Relaxed surfaces of SiFe9 (P4/mmm)

Miller indices refer to the conventional cell with roughly a = 2.8 Å, c = 14.2 Å. A slab's termination, or an adsorbate's site, needn't be the most stable one. Unless it was free, the lattice is the bulk crystal's, which may come from another functional.

A (001) slab (18 Fe and 2 Si atoms, net moment 47 μB), relaxed in r2SCAN:
20
Lattice="4.1372 0 0 0 4.1372 0 0 0 27.7106" pbc="T T F"
Si 0 0 7.195
Fe 2.069 0 8.305
Fe 0 2.069 8.305
Fe 0 0 9.698
Fe 2.069 2.069 9.65
Fe 2.069 0 11.07
Fe 0 2.069 11.07
Fe 0 0 12.466
Fe 2.069 2.069 12.469
Fe 2.069 0 13.855
Fe 0 2.069 13.855
Fe 0 0 15.241
Fe 2.069 2.069 15.245
Fe 2.069 0 16.641
Fe 0 2.069 16.641
Fe 2.069 2.069 18.013
Fe 0 0 18.06
Fe 2.069 0 19.405
Fe 0 2.069 19.405
Si 2.069 2.069 20.515

A (001) slab (9 Fe and 1 Si atoms, net moment 24.2 μB), relaxed in r2SCAN with the first 4 atoms held:
10
Lattice="2.9254 0 0 0 2.9254 0 0 0 26.4551" pbc="T T F"
Fe 1.463 1.463 11.089
Fe 0 0 12.461
Fe 1.463 1.463 13.855
Fe 0 0 15.25
Si 0 0 7.131
Fe 1.463 1.463 8.282
Fe 0 0 9.673
Fe 1.463 1.463 16.643
Fe 0 0 18.066
Fe 1.463 1.463 19.353

A (105) slab (54 Fe and 6 Si atoms, net moment 142.1 μB), relaxed in r2SCAN:
60
Lattice="2.9254 0 0 0 19.9527 0 0 0 24.246" pbc="T T F"
Si 0 17.822 6.993
Fe 1.463 19.747 6.96
Fe 0 1.741 7.096
Fe 1.463 15.874 7.083
Fe 1.463 3.744 7.185
Fe 1.463 11.762 7.224
Fe 0 13.835 7.224
Fe 0 5.734 7.264
Fe 1.463 7.734 7.292
Fe 0 9.749 7.294
Fe 0 19.558 8.947
Si 0 15.658 9.045
Fe 1.463 17.555 8.956
Fe 1.463 1.627 9.076
Fe 0 3.636 9.158
Fe 1.463 5.649 9.238
Fe 0 11.712 9.225
Fe 1.463 13.724 9.161
Fe 0 7.665 9.27
Fe 1.463 9.678 9.251
Fe 0 17.426 10.946
Fe 1.463 15.434 10.977
Fe 1.463 19.458 10.986
Fe 0 1.513 11.077
Si 0 13.512 11.103
Fe 1.463 3.533 11.173
Fe 1.463 11.587 11.22
Fe 0 5.55 11.253
Fe 1.463 7.556 11.278
Fe 0 9.588 11.28
Fe 1.463 13.306 13.026
Fe 0 15.305 12.966
Fe 1.463 17.338 12.968
Fe 0 19.343 12.993
Fe 1.463 1.408 13.073
Si 0 11.382 13.143
Fe 0 3.428 13.169
Fe 1.463 5.435 13.26
Fe 0 7.467 13.3
Fe 1.463 9.459 13.269
Fe 0 13.181 15.021
Fe 1.463 15.215 14.995
Fe 0 17.228 14.976
Fe 1.463 19.244 15.008
Fe 0 1.305 15.088
Fe 1.463 11.17 15.085
Fe 1.463 3.314 15.17
Si 0 9.235 15.201
Fe 0 5.335 15.299
Fe 1.463 7.339 15.29
Fe 0 11.059 17.022
Fe 1.463 13.131 17.022
Fe 0 15.144 16.952
Fe 1.463 17.159 16.954
Fe 0 19.159 16.982
Fe 1.463 1.196 17.061
Fe 0 3.2 17.15
Fe 1.463 9.02 17.163
Fe 1.463 5.147 17.286
Si 0 7.072 17.253
